Relaxed point defects in Ca3Si2O7 (P21/c)

Each is one defect in a periodic cell, named by the atoms that it adds and removes. Nearby atoms may have rearranged, and its site needn't be the most stable one. Unless it was free, the lattice is the bulk crystal's, which may come from another functional.

In in place of one Si atom (Ca24InO56Si15, charge -1), relaxed in r2SCAN:
96
Lattice="5.2063 0 -9.1866 7.8582 -8.89 0.0058 -7.8582 -8.89 -0.0058" pbc="T T T"
Ca 7.471 -3.901 -9.118
Ca 7.579 -12.785 -8.992
O 5.276 -5.914 -8.57
O 5.209 -14.923 -8.541
Si 4.589 -11.473 -8.378
O 0.477 -8.041 -8.353
O 8.286 -7.935 -8.368
Si 4.663 -2.569 -8.413
O 4.577 -9.852 -8.273
O 4.507 -0.963 -8.325
O 1.189 -5.418 -7.858
O 9.053 -5.317 -7.898
O 3.336 -3.3 -7.908
O 3.163 -12 -7.826
Ca 10.045 -9.661 -7.753
O 8.522 -11.225 -7.653
Ca 2.193 -9.736 -7.696
Ca -1.913 -8.235 -7.668
Ca 5.964 -8.162 -7.636
O 5.767 -12.19 -7.499
O 0.427 -11.189 -7.541
O 5.852 -3.094 -7.363
Si 0.73 -6.854 -7.294
Si 8.603 -6.752 -7.321
Si -0.787 -11.253 -6.48
O 9.817 -7.491 -6.418
O 1.944 -7.519 -6.341
O -0.53 -6.853 -6.285
O 7.391 -6.597 -6.264
In 7.081 -11.141 -6.218
Ca 1.861 -3.763 -6.168
Ca 5.682 -14.178 -6.062
Ca 1.818 -12.668 -6.125
Ca 5.606 -5.215 -6.054
O 4.527 -7.531 -5.979
O -1.229 -9.806 -5.927
O -3.332 -7.665 -5.931
O 6.588 -9.304 -5.753
O 3.315 -14.247 -5.506
Si 3.178 -15.85 -5.411
O -0.492 -12.407 -5.401
Si 3.17 -6.937 -5.379
O 3.275 -5.332 -5.413
O -0.342 -3.991 -5.334
O 2.412 -10.315 -5.235
O 2.636 -1.515 -5.241
Ca 0.313 -8.43 -4.7
Ca 8.169 -8.142 -4.6
Ca -3.071 -9.444 -4.549
Ca 4.774 -9.248 -4.448
O 2.727 -16.288 -3.903
O 2.876 -7.472 -3.867
O -2.272 -5.408 -3.768
O 5.661 -5.339 -3.762
Si 2.035 -1.888 -3.771
O 1.868 -12.425 -3.677
Si 1.997 -10.816 -3.743
O 1.896 -3.482 -3.597
O 8.474 -10.093 -3.438
O -1.481 -8.022 -3.297
O 0.609 -10.171 -3.248
O 6.343 -7.955 -3.195
Ca -0.5 -12.49 -3.116
Ca -0.438 -3.713 -3.136
Ca 3.35 -14.014 -3.015
O -2.261 -11.003 -3.009
O 5.673 -11.025 -3.029
Ca 3.378 -5.073 -3.012
O 3.185 -10.289 -2.698
O -4.716 -10.21 -2.652
Si -1.888 -6.569 -2.733
Si 5.981 -6.481 -2.671
O -0.541 -14.696 -1.926
Si 4.5 -10.986 -1.907
Si -3.41 -10.945 -1.871
O -0.587 -5.853 -1.932
Ca 7.131 -9.593 -1.605
O -3.042 -6.629 -1.6
O 4.805 -6.494 -1.565
Ca -0.781 -9.572 -1.529
Ca -4.78 -8.08 -1.436
Ca 3.093 -8.056 -1.447
O 4.132 -12.451 -1.34
O -3.798 -12.404 -1.311
O 1.967 -5.695 -1.311
O 1.985 -14.575 -1.218
O 0.753 -16.875 -0.977
O 4.841 -9.792 -0.873
O 0.739 -7.977 -0.944
Si 0.584 -6.373 -0.861
Si 0.586 -15.267 -0.831
O -0.418 -11.921 -0.754
O -3.046 -9.793 -0.806
O -0.049 -2.985 -0.725
Ca -2.17 -13.803 -0.063
Ca -2.203 -5.053 -0.075

In in place of one Si atom (Ca24InO56Si15, charge +1), loosely relaxed in r2SCAN:
96
Lattice="5.2063 0 -9.1866 7.8582 -8.89 0.0058 -7.8582 -8.89 -0.0058" pbc="T T T"
Ca 7.35 -12.969 -9.184
Ca 7.418 -3.983 -9.092
O 5.565 -14.764 -8.507
O 5.483 -5.871 -8.474
Si 4.674 -11.365 -8.402
O 0.441 -8.002 -8.408
O 4.443 -9.779 -8.331
O 8.307 -7.968 -8.341
Si 4.557 -2.541 -8.324
O 4.444 -0.926 -8.263
O 7.275 -11.061 -7.863
O 1.105 -5.359 -7.913
O 9.081 -5.328 -7.936
Ca 2.108 -9.701 -7.773
O 3.144 -3.161 -7.835
O 3.444 -12.132 -7.723
Ca 10.028 -9.627 -7.745
Ca -1.846 -8.255 -7.654
O 0.422 -11.264 -7.6
Ca 6.031 -8.255 -7.625
O 6.026 -11.835 -7.451
Si 0.742 -6.832 -7.344
Si 8.679 -6.767 -7.322
O 5.769 -3.056 -7.304
Si -0.768 -11.271 -6.498
O 2.056 -7.472 -6.515
O 9.974 -7.505 -6.541
O -0.424 -6.848 -6.23
O 7.56 -6.593 -6.175
Ca 1.859 -12.691 -6.14
Ca 1.845 -3.973 -6.119
Ca 5.757 -14.198 -6.029
O 4.616 -7.547 -5.973
Ca 5.719 -5.27 -6.034
O -1.116 -9.796 -5.949
O -3.221 -7.663 -5.906
In 7.379 -10.949 -5.604
O 6.652 -9.188 -5.636
Si 3.251 -15.874 -5.451
O 3.389 -14.269 -5.506
Si 3.231 -6.952 -5.458
O 1.913 -1.611 -5.472
O -0.466 -12.429 -5.425
O 3.371 -5.347 -5.444
O 2.348 -10.287 -5.286
O -0.324 -3.976 -5.311
Ca 0.495 -8.4 -4.692
Ca -2.8 -9.354 -4.479
Ca 8.223 -8.017 -4.466
Ca 4.765 -9.212 -4.409
O 2.738 -16.348 -3.975
O 2.823 -7.498 -3.972
Si 1.996 -10.817 -3.786
Si 1.923 -1.943 -3.842
O 1.901 -12.428 -3.725
O -2.168 -5.398 -3.729
O 5.713 -5.36 -3.725
O 1.879 -3.534 -3.651
O 8.415 -10.158 -3.309
O -1.377 -7.995 -3.264
O 0.625 -10.176 -3.244
Ca 3.402 -14.019 -3.096
Ca -0.443 -12.522 -3.145
O 6.343 -7.97 -3.104
O 5.674 -11.072 -2.993
O -2.169 -11.029 -2.976
O -4.618 -10.251 -3.021
Ca 3.383 -5.11 -3.037
Ca -0.435 -3.813 -2.985
O 3.208 -10.284 -2.767
Si -1.859 -6.573 -2.679
Si 5.951 -6.497 -2.61
Si -3.44 -10.96 -1.982
Si 4.453 -11.019 -1.915
O -0.637 -14.704 -1.76
O -0.643 -5.862 -1.76
Ca -0.77 -9.557 -1.552
O -3.078 -6.637 -1.624
O 4.726 -6.501 -1.564
O 1.958 -14.691 -1.463
Ca 7.049 -9.612 -1.528
Ca -4.815 -8.086 -1.514
O -3.865 -12.386 -1.37
Ca 3.053 -8.084 -1.439
O 1.939 -5.706 -1.387
O 4.041 -12.468 -1.33
O 0.69 -16.91 -0.912
O -3.194 -9.781 -0.914
O 0.744 -7.987 -0.882
Si 0.61 -15.302 -0.835
O 4.747 -9.861 -0.821
Si 0.611 -6.384 -0.791
O -0.204 -11.892 -0.713
O -0.247 -3.04 -0.637
Ca -2.211 -13.74 -0.111
Ca -2.265 -4.961 -0.104

In in place of one Si atom (Ca24InO56Si15, charge +3, atomic moments summing to 1.7 μB), loosely relaxed in r2SCAN:
96
Lattice="5.2063 0 -9.1866 7.8582 -8.89 0.0058 -7.8582 -8.89 -0.0058" pbc="T T T"
Ca 7.573 -12.743 -9.09
O 5.227 -5.9 -8.479
O 5.071 -15.044 -8.42
O 8.149 -8.066 -8.43
Si 4.613 -11.566 -8.276
O 0.476 -8.004 -8.288
Si 4.575 -2.461 -8.344
O 4.402 -9.973 -8.168
O 4.449 -0.853 -8.181
O 9.363 -5.577 -7.892
O 3.209 -3.175 -7.91
O 1.108 -5.343 -7.797
O 3.341 -12.404 -7.686
Ca 9.974 -9.729 -7.742
Ca -1.71 -8.37 -7.651
Ca 5.852 -8.236 -7.656
O 0.406 -11.279 -7.558
Ca 2.115 -9.69 -7.626
O 8.317 -11.191 -7.51
O 5.923 -12.041 -7.366
Si 8.569 -6.944 -7.378
O 5.762 -3.04 -7.319
Si 0.761 -6.811 -7.234
In 3.406 -15.214 -7.138
Si -0.808 -11.283 -6.476
Si 7.1 -11.219 -6.463
O 9.796 -7.67 -6.493
O 2.011 -7.52 -6.4
O 7.367 -6.661 -6.349
O -0.483 -6.83 -6.194
Ca 1.716 -12.64 -6.077
Ca 1.899 -3.708 -6.089
O 6.583 -9.783 -5.962
Ca 5.594 -5.248 -6.046
Ca 6.025 -13.981 -5.881
O -1.149 -9.813 -5.906
O 4.565 -7.624 -5.851
O 3.688 -13.808 -5.65
O -3.244 -7.578 -5.748
O -0.525 -12.446 -5.405
Si 3.184 -6.973 -5.353
O 3.281 -5.362 -5.426
O 7.451 -12.317 -5.333
O 2.357 -10.378 -5.233
O 2.615 -1.501 -5.244
Ca 7.991 -8.351 -4.818
O 3.94 -16.233 -4.603
Ca 0.41 -8.41 -4.581
Ca -2.991 -9.608 -4.535
Ca 4.744 -9.477 -4.529
O 2.706 -7.464 -3.875
Si 2.02 -1.824 -3.762
O 1.853 -12.489 -3.679
Si 1.976 -10.868 -3.72
O -2.138 -5.343 -3.735
O 5.66 -5.318 -3.734
O 1.854 -3.421 -3.566
O 8.517 -9.963 -3.359
O 6.307 -7.995 -3.3
O 0.601 -10.232 -3.189
O -1.447 -8.011 -3.248
Ca -0.487 -12.54 -3.127
Ca 3.47 -13.902 -2.999
O 5.681 -11.012 -2.978
Ca 3.267 -5.109 -3.028
Ca -0.441 -3.596 -3.041
O -2.248 -11.048 -2.893
O 3.189 -10.331 -2.719
O -4.676 -10.094 -2.716
Si -1.867 -6.559 -2.698
Si 5.915 -6.546 -2.723
Si 4.498 -10.971 -1.877
Si -3.478 -10.893 -1.856
O -0.652 -14.792 -1.836
O -0.66 -5.818 -1.804
O -3.153 -6.582 -1.701
Ca 7.077 -9.518 -1.589
O 4.708 -6.544 -1.644
Ca -0.812 -9.611 -1.487
Ca 3.002 -8.098 -1.496
O 4.126 -12.444 -1.314
O -3.993 -12.328 -1.338
Ca -4.753 -8.11 -1.283
O 1.87 -14.567 -1.156
O 1.908 -5.688 -1.232
O 0.632 -7.982 -0.869
O 0.769 -16.909 -0.849
Si 0.499 -15.322 -0.783
O 4.798 -9.788 -0.833
Si 0.527 -6.374 -0.771
O -3.112 -9.801 -0.734
O -0.12 -2.85 -0.664
O -0.353 -12.023 -0.633
Ca -2.358 -13.574 -0.457
Ca -2.224 -5.036 -0.006
Ca 2.013 -3.77 -0.038

In in place of one Si atom (Ca24InO56Si15, atomic moments summing to 0.9 μB), loosely relaxed in r2SCAN:
96
Lattice="5.2063 0 -9.1866 7.8582 -8.89 0.0058 -7.8582 -8.89 -0.0058" pbc="T T T"
Ca 7.484 -3.912 -9.099
Ca 7.542 -12.841 -9.006
O 5.275 -5.897 -8.576
O 5.244 -14.905 -8.543
Si 4.597 -11.472 -8.378
O 0.496 -8.027 -8.36
O 8.286 -7.966 -8.358
Si 4.65 -2.558 -8.415
O 4.574 -9.853 -8.275
O 4.487 -0.954 -8.321
O 9.051 -5.334 -7.901
O 3.312 -3.283 -7.914
O 3.19 -12.026 -7.809
O 1.19 -5.402 -7.844
Ca 2.194 -9.735 -7.697
Ca 10.061 -9.642 -7.704
Ca -1.89 -8.257 -7.678
Ca 5.946 -8.145 -7.651
O 5.794 -12.169 -7.492
O 8.511 -11.308 -7.521
O 0.429 -11.194 -7.541
O 5.842 -3.084 -7.375
Si 0.732 -6.846 -7.291
Si 8.599 -6.768 -7.322
Si -0.791 -11.254 -6.485
O 9.814 -7.507 -6.419
O 1.942 -7.507 -6.331
O -0.536 -6.845 -6.293
O 7.391 -6.614 -6.263
Ca 5.602 -14.238 -6.152
Ca 1.812 -12.671 -6.124
In 7.008 -11.132 -6.145
Ca 1.948 -3.783 -6.144
O 4.527 -7.551 -5.983
Ca 5.626 -5.216 -6.045
O -1.226 -9.804 -5.932
O -3.335 -7.658 -5.945
O 6.586 -9.287 -5.752
O 3.304 -14.261 -5.497
Si 3.167 -15.866 -5.41
O -0.502 -12.414 -5.41
Si 3.18 -6.946 -5.374
O 3.309 -5.344 -5.404
O -0.38 -4.019 -5.355
O 2.629 -1.496 -5.258
O 2.414 -10.31 -5.233
Ca 0.326 -8.438 -4.71
Ca 8.181 -8.121 -4.575
Ca -3.054 -9.433 -4.546
Ca 4.744 -9.235 -4.425
O 2.722 -16.306 -3.904
O 2.895 -7.481 -3.862
O -2.2 -5.356 -3.827
O 5.667 -5.339 -3.755
Si 2.035 -1.881 -3.789
O 1.865 -12.425 -3.682
Si 1.996 -10.816 -3.743
O 1.895 -3.484 -3.65
O 8.451 -10.125 -3.456
O -1.462 -7.997 -3.319
O 0.609 -10.169 -3.247
O 6.338 -7.961 -3.193
Ca -0.501 -12.489 -3.122
Ca 3.354 -14.003 -3.035
O -2.262 -10.997 -3.007
O 5.67 -11.026 -3.01
Ca 3.39 -5.071 -3.005
Ca -0.393 -3.663 -3.048
Si -1.854 -6.536 -2.776
O 3.185 -10.292 -2.696
O -4.726 -10.213 -2.663
Si 5.98 -6.485 -2.667
O -0.538 -14.708 -1.923
Si 4.486 -10.992 -1.893
Si -3.415 -10.94 -1.874
O -0.58 -5.826 -1.942
O -3.043 -6.578 -1.679
Ca 7.109 -9.573 -1.594
O 4.805 -6.502 -1.561
Ca -0.78 -9.567 -1.536
Ca -4.765 -8.068 -1.445
Ca 3.085 -8.054 -1.447
O 4.108 -12.453 -1.319
O -3.803 -12.398 -1.31
O 1.966 -5.68 -1.318
O 1.995 -14.595 -1.239
O 0.757 -16.886 -0.97
O 0.732 -7.963 -0.942
Si 0.585 -6.359 -0.865
Si 0.593 -15.277 -0.839
O -3.051 -9.783 -0.813
O 4.812 -9.818 -0.829
O -0.393 -11.932 -0.745
O -0.085 -2.976 -0.734
Ca -2.176 -13.801 -0.074
Ca -2.209 -5.054 -0.083

In in place of one Si atom (Ca24InO56Si15, charge +2, atomic moments summing to 0.8 μB), loosely relaxed in r2SCAN:
96
Lattice="5.2063 0 -9.1866 7.8582 -8.89 0.0058 -7.8582 -8.89 -0.0058" pbc="T T T"
O 4.977 -15.079 -8.382
Si 4.601 -11.468 -8.356
O 8.176 -8.046 -8.438
O 5.273 -5.882 -8.443
O 4.485 -9.86 -8.293
O 0.477 -8.014 -8.304
Si 4.571 -2.469 -8.308
O 4.43 -0.868 -8.108
O 3.191 -12.09 -7.904
O 3.198 -3.191 -7.907
O 1.547 -14.488 -7.827
O 1.092 -5.339 -7.823
Ca 2.16 -9.731 -7.689
Ca 9.945 -9.75 -7.743
Ca 5.879 -8.196 -7.66
O 0.396 -11.261 -7.601
O 8.249 -11.195 -7.563
Ca -1.715 -8.385 -7.631
O 5.816 -11.997 -7.331
Si 8.588 -6.956 -7.348
Si 0.736 -6.804 -7.261
O 5.756 -3.047 -7.274
In 3.402 -15.25 -6.906
Si -0.766 -11.303 -6.478
Si 7.051 -11.212 -6.489
O 9.761 -7.742 -6.439
O 1.986 -7.495 -6.402
O 7.366 -6.686 -6.337
O -0.524 -6.813 -6.238
Ca 1.865 -12.605 -6.106
Ca 5.615 -5.251 -6.051
Ca 1.842 -3.742 -6.12
O 6.578 -9.766 -5.965
Ca 5.93 -13.949 -5.883
O -1.111 -9.835 -5.901
O 4.548 -7.619 -5.861
O -3.231 -7.683 -5.617
O 3.655 -13.837 -5.518
O -0.456 -12.464 -5.415
O 7.426 -12.303 -5.359
Si 3.17 -6.956 -5.365
O 3.286 -5.345 -5.433
O 2.592 -1.578 -5.258
O 2.417 -10.36 -5.226
Ca 7.984 -8.359 -4.803
Ca -3.006 -9.782 -4.609
Ca 0.402 -8.385 -4.618
Ca 4.734 -9.466 -4.536
O -3.911 -7.622 -4.451
O 2.694 -7.439 -3.882
Si 2.01 -1.865 -3.763
Si 1.988 -10.839 -3.721
O -2.029 -5.325 -3.727
O 5.683 -5.327 -3.742
O 1.869 -12.451 -3.638
O 1.821 -3.456 -3.555
O 8.524 -9.976 -3.35
O 6.301 -8 -3.282
Ca 3.531 -13.92 -3.183
O 0.61 -10.189 -3.225
O -1.37 -7.982 -3.224
Ca -0.449 -12.554 -3.125
Ca -0.459 -3.611 -3.062
O 5.668 -11.015 -2.991
Ca 3.284 -5.103 -3.025
O -2.216 -11.075 -2.893
O 3.188 -10.291 -2.703
O -4.668 -10.151 -2.735
Si -1.83 -6.543 -2.688
Si 5.914 -6.545 -2.713
Si 4.488 -10.977 -1.883
Si -3.451 -10.907 -1.86
O -0.667 -14.803 -1.807
O -3.159 -6.573 -1.75
O 4.69 -6.538 -1.658
O -0.676 -5.79 -1.731
Ca 7.066 -9.539 -1.582
Ca -0.782 -9.558 -1.53
Ca 2.996 -8.086 -1.501
O 4.104 -12.454 -1.348
O -3.954 -12.343 -1.333
Ca -4.769 -8.089 -1.308
O 1.913 -5.644 -1.234
O 1.837 -14.619 -1.087
O 0.669 -7.941 -0.876
O 0.729 -16.94 -0.814
O -3.102 -9.765 -0.785
O 4.813 -9.812 -0.825
Si 0.455 -15.352 -0.724
O -0.188 -11.998 -0.657
Si 0.546 -6.338 -0.746
O -0.111 -2.823 -0.634
Ca -2.347 -13.621 -0.37
Ca 2.026 -3.727 -0.053
Ca 2.261 -12.703 -0.004
Ca -2.287 -5.017 -0.04

Ga in place of one Si atom (Ca24GaO56Si15, charge -1), loosely relaxed in r2SCAN:
96
Lattice="5.2063 0 -9.1866 7.8582 -8.89 0.0058 -7.8582 -8.89 -0.0058" pbc="T T T"
Ca 7.449 -3.892 -9.119
Ca 7.514 -12.789 -9.027
O 5.269 -14.861 -8.525
O 5.307 -5.9 -8.528
Si 4.586 -11.451 -8.368
O 0.438 -8.017 -8.365
O 8.29 -7.947 -8.368
Si 4.647 -2.544 -8.376
O 4.526 -9.831 -8.278
O 4.499 -0.937 -8.289
O 1.166 -5.392 -7.872
O 9.028 -5.322 -7.887
O 3.289 -3.247 -7.905
O 3.167 -12.024 -7.848
Ca 2.167 -9.735 -7.714
Ca 10.017 -9.689 -7.741
O 8.429 -11.223 -7.638
Ca -1.901 -8.214 -7.645
Ca 5.986 -8.222 -7.611
O 0.404 -11.195 -7.55
O 5.771 -12.097 -7.439
Si 0.741 -6.84 -7.308
Si 8.606 -6.769 -7.317
O 5.815 -3.083 -7.311
Si -0.791 -11.249 -6.463
Ga 7.096 -11.204 -6.397
O 1.996 -7.533 -6.429
O 9.848 -7.494 -6.44
O -0.479 -6.808 -6.248
O 7.398 -6.675 -6.245
Ca 1.823 -3.762 -6.161
Ca 1.82 -12.67 -6.13
Ca 5.629 -5.247 -6.053
Ca 5.7 -14.127 -6.046
O -1.204 -9.793 -5.908
O -3.305 -7.649 -5.913
O 4.565 -7.596 -5.906
O 6.653 -9.566 -5.829
O 3.326 -14.241 -5.499
O 3.293 -5.356 -5.47
Si 3.191 -15.846 -5.415
O 7.448 -12.658 -5.376
O -0.475 -12.412 -5.398
Si 3.18 -6.964 -5.4
O 2.41 -10.329 -5.252
O 2.571 -1.469 -5.243
Ca 0.357 -8.391 -4.672
Ca 8.185 -8.277 -4.656
Ca -3.053 -9.436 -4.542
Ca 4.856 -9.372 -4.497
O 2.73 -16.298 -3.914
O 2.749 -7.444 -3.902
Si 2.003 -10.812 -3.751
O -2.222 -5.378 -3.761
O 5.668 -5.345 -3.765
Si 2.029 -1.896 -3.765
O 1.875 -12.42 -3.674
O 1.904 -3.498 -3.643
O 8.491 -10.111 -3.343
O -1.459 -8 -3.279
O 0.629 -10.151 -3.239
O 6.372 -7.974 -3.24
Ca -0.443 -3.661 -3.167
Ca -0.479 -12.5 -3.113
Ca 3.362 -14.008 -3.024
O -2.231 -11.008 -2.993
O 5.687 -11.027 -2.968
Ca 3.367 -5.097 -3.033
O 3.21 -10.276 -2.731
O -4.685 -10.227 -2.683
Si -1.872 -6.547 -2.718
Si 5.987 -6.509 -2.697
O -0.579 -14.704 -1.889
Si -3.4 -10.958 -1.876
Si 4.485 -10.978 -1.881
O -0.599 -5.828 -1.878
Ca 7.119 -9.58 -1.567
O -3.058 -6.606 -1.617
O 4.791 -6.538 -1.609
Ca -0.779 -9.562 -1.528
Ca -4.797 -8.076 -1.454
Ca 3.068 -8.065 -1.453
O 1.973 -14.576 -1.264
O -3.798 -12.418 -1.322
O 4.095 -12.44 -1.324
O 1.965 -5.694 -1.305
O 0.737 -16.866 -0.941
O 0.727 -7.971 -0.91
Si 0.585 -15.258 -0.825
O -3.058 -9.797 -0.814
O 4.809 -9.784 -0.846
Si 0.585 -6.365 -0.827
O -0.34 -11.91 -0.728
O -0.045 -2.97 -0.678
Ca -2.201 -13.819 -0.076
Ca -2.222 -5.016 -0.072

Ga in place of one Si atom (Ca24GaO56Si15, charge +1), loosely relaxed in r2SCAN:
96
Lattice="5.2063 0 -9.1866 7.8582 -8.89 0.0058 -7.8582 -8.89 -0.0058" pbc="T T T"
Ca 7.49 -12.806 -9.069
Ca 7.429 -3.981 -9.102
O 8.032 -7.924 -8.599
O 5.305 -5.829 -8.629
O 5.332 -14.864 -8.451
Si 4.65 -2.498 -8.379
Si 4.623 -11.521 -8.281
O 0.435 -8.032 -8.269
O 4.485 -0.894 -8.295
O 4.492 -9.911 -8.214
Ca 9.982 -9.794 -7.933
O 1.194 -5.383 -7.915
O 9.051 -5.427 -7.927
O 3.271 -3.173 -7.878
Ca 5.882 -8.182 -7.734
O 3.335 -12.251 -7.639
O 0.505 -11.358 -7.552
Ca 2.165 -9.776 -7.611
Ca -1.843 -8.252 -7.627
O 8.343 -11.236 -7.46
Si 8.533 -6.891 -7.477
O 5.908 -12.04 -7.352
Si 0.819 -6.821 -7.282
O 5.843 -3.032 -7.343
O 9.686 -7.844 -6.766
Si -0.713 -11.283 -6.498
O 2.125 -7.519 -6.507
Si 7.09 -11.287 -6.432
O 7.352 -6.741 -6.37
Ca 1.837 -3.863 -6.194
Ca 5.731 -14.267 -6.059
Ca 1.734 -12.871 -6.098
O -0.316 -6.708 -6.14
Ca 5.679 -5.236 -6.052
O -0.998 -9.79 -5.975
O 6.621 -9.833 -5.928
O 4.652 -7.613 -5.872
O -3.046 -7.629 -5.795
Ga 3.089 -16.612 -5.501
O 3.364 -5.358 -5.488
O 7.412 -12.464 -5.376
O -0.502 -12.437 -5.392
Si 3.256 -6.965 -5.422
O 2.41 -10.275 -5.258
O 2.798 -0.808 -5.071
O 2.528 -14.785 -4.979
Ca 7.968 -8.262 -4.768
Ca 4.79 -9.472 -4.561
Ca 0.504 -8.317 -4.606
Ca -2.642 -9.491 -4.493
O 2.157 -15.883 -3.971
O 2.74 -7.438 -3.953
O 2.145 -3.223 -3.952
Si 1.994 -10.809 -3.781
O -2.357 -5.383 -3.844
O 5.736 -5.334 -3.765
Si 2.156 -1.623 -3.776
O 1.894 -12.413 -3.722
O 8.543 -10.012 -3.374
O -1.406 -7.963 -3.271
O 0.624 -10.167 -3.232
O 6.302 -7.993 -3.248
Ca -0.445 -12.547 -3.087
Ca 3.419 -4.977 -3.086
Ca -0.324 -3.527 -3.136
O 5.706 -11.051 -3
Ca 3.325 -13.984 -2.936
O -2.201 -11.037 -2.875
O 3.222 -10.278 -2.784
Si -1.909 -6.508 -2.782
Si 5.961 -6.518 -2.693
O -4.649 -10.114 -2.563
O -0.672 -5.703 -1.969
Si 4.495 -10.964 -1.932
O -0.62 -14.764 -1.808
Si -3.397 -10.933 -1.784
O -3.086 -6.597 -1.667
O 4.723 -6.496 -1.657
Ca 7.123 -9.519 -1.58
Ca 3.013 -8.033 -1.611
Ca -0.761 -9.588 -1.487
O 1.875 -5.582 -1.496
O -3.839 -12.396 -1.278
O 4.078 -12.387 -1.295
Ca -4.749 -8.075 -1.274
O 1.956 -14.568 -1.223
O 0.623 -7.89 -1.048
Si 0.532 -6.287 -0.952
O 0.776 -16.879 -0.879
O 4.813 -9.741 -0.935
Si 0.584 -15.277 -0.773
O -3.016 -9.806 -0.703
O -0.1 -2.939 -0.697
O -0.264 -11.993 -0.622
Ca -2.218 -13.838 -0.098
Ca -2.192 -4.954 -0.121

Ga in place of one Si atom (Ca24GaO56Si15, charge +3), loosely relaxed in r2SCAN:
96
Lattice="5.2063 0 -9.1866 7.8582 -8.89 0.0058 -7.8582 -8.89 -0.0058" pbc="T T T"
Ca 7.476 -12.607 -9.143
Ca 7.321 -3.912 -9.128
O 5.254 -5.846 -8.683
O 8.182 -7.93 -8.516
Si 4.59 -2.482 -8.358
O 5.267 -14.851 -8.332
Si 4.661 -11.439 -8.286
O 0.407 -7.997 -8.344
O 4.507 -9.831 -8.229
O 4.422 -0.874 -8.203
O 3.208 -3.194 -7.951
Ca 9.933 -9.611 -7.925
O 1.045 -5.336 -7.861
O 8.916 -5.305 -7.939
O 3.341 -12.17 -7.72
Ca 2.15 -9.699 -7.693
Ca 5.945 -8.148 -7.713
O 0.405 -11.241 -7.592
Ca -1.862 -8.228 -7.623
O 8.358 -11.125 -7.436
Si 8.598 -6.808 -7.429
O 5.923 -11.902 -7.297
Si 0.769 -6.831 -7.298
O 5.757 -3.034 -7.301
O 10.001 -7.457 -6.803
Si -0.793 -11.246 -6.51
O 2.106 -7.486 -6.542
Si 7.133 -11.166 -6.381
Ca 6.077 -14.001 -6.323
Ca 1.692 -12.69 -6.255
O 7.441 -6.747 -6.294
O -0.387 -6.833 -6.152
Ca 1.861 -3.807 -6.22
O -1.132 -9.762 -5.965
Ca 5.686 -5.246 -6.036
O 6.653 -9.732 -5.853
O 4.655 -7.587 -5.894
O 3.345 -5.349 -5.488
O -0.524 -12.386 -5.402
O -3.23 -7.461 -5.403
Si 3.245 -6.959 -5.439
O 7.445 -12.372 -5.337
O 2.339 -10.312 -5.335
Ga 2.761 -16.776 -5.182
O 2.74 -0.883 -5.167
O 4.48 -14.998 -4.901
Ca 4.739 -9.461 -4.568
Ca 0.549 -8.434 -4.64
Ca 7.817 -8.152 -4.531
Ca -2.688 -9.706 -4.397
O -2.236 -5.691 -4.055
O 2.751 -7.495 -3.979
O 2.121 -3.221 -3.962
O 1.955 -12.543 -3.917
Si 2.015 -10.919 -3.863
O 5.729 -5.39 -3.752
Si 2.143 -1.632 -3.784
O 2.068 -16.117 -3.697
O 0.652 -10.324 -3.252
O 8.57 -9.996 -3.298
O -1.416 -8.159 -3.247
Ca -0.42 -12.634 -3.105
O 6.139 -8.024 -3.093
Ca 3.372 -4.975 -3.098
O 5.764 -11.106 -3.006
Ca -0.153 -3.454 -3.045
Ca 3.101 -14.156 -2.899
O 3.247 -10.411 -2.875
O -2.148 -11.161 -2.822
O -4.539 -10.125 -2.695
Si -1.936 -6.761 -2.713
Si 5.846 -6.515 -2.604
Si 4.514 -11.068 -1.987
O -0.817 -5.782 -2.021
Si -3.375 -10.958 -1.777
O -3.233 -6.682 -1.801
O -0.756 -14.755 -1.691
Ca 3.036 -8.119 -1.607
O 4.578 -6.434 -1.615
O 1.692 -5.408 -1.619
Ca -0.678 -9.67 -1.479
Ca 7.063 -9.527 -1.508
O 4.078 -12.515 -1.404
Ca -4.948 -8.151 -1.389
O -3.907 -12.378 -1.261
O 1.804 -14.462 -1.16
O 0.69 -7.865 -1.112
Si 0.488 -6.269 -1.006
O 4.733 -9.861 -0.934
O 0.664 -16.83 -0.792
Si 0.478 -15.226 -0.677
O -3 -9.792 -0.749
O -0.085 -2.853 -0.672
O -0.093 -11.907 -0.595
Ca -2.328 -13.799 -0.079
Ca -2.293 -5.003 -0.102
